Relaxed structures from a DFT study of a free-standing 0.52 nm thick (100) film of NbAs (I41md); 3 atomic layers

They can include metastable forms, forms that only their symmetry keeps from distorting, and reference structures, such as a clean host or a free molecule. Many lattices were held, and may come from another functional.

A film (6 As and 6 Nb atoms), relaxed in PBEsol:
12
Lattice="3.4692 0 0 0 11.7848 0 0 0 18.5" pbc="T T F"
As 0 7.042 7.464
Nb 1.735 9.008 7.528
As 1.735 4.039 7.647
Nb 0 11.445 7.621
As 1.735 0.829 9.25
Nb 0 2.963 9.25
Nb 1.735 6.076 9.25
As 0 9.605 9.25
As 1.735 4.039 10.853
Nb 0 11.445 10.879
As 0 7.042 11.036
Nb 1.735 9.008 10.972

A film (6 As and 6 Nb atoms), relaxed in r2SCAN:
12
Lattice="3.4692 0 0 0 11.7848 0 0 0 18.5" pbc="T T F"
As 0 7.029 7.415
Nb 1.735 9.027 7.495
As 1.735 4.054 7.603
Nb 0 11.409 7.582
As 1.735 0.836 9.25
Nb 0 3.004 9.25
Nb 1.735 6.062 9.25
As 0 9.601 9.25
As 1.735 4.054 10.897
Nb 0 11.409 10.918
Nb 1.735 9.027 11.005
As 0 7.029 11.085

A film (6 As and 6 Nb atoms, net moment 1.5 μB), relaxed in r2SCAN:
12
Lattice="3.4692 0 0 0 11.7848 0 0 0 18.5" pbc="T T F"
As 0 7.03 7.461
Nb 1.735 8.971 7.531
As 1.735 4.025 7.581
Nb 0 11.48 7.578
As 1.735 0.863 9.25
Nb 0 2.994 9.25
Nb 1.735 6.004 9.25
As 0 9.666 9.25
As 1.735 4.025 10.919
Nb 0 11.48 10.922
As 0 7.03 11.039
Nb 1.735 8.971 10.969
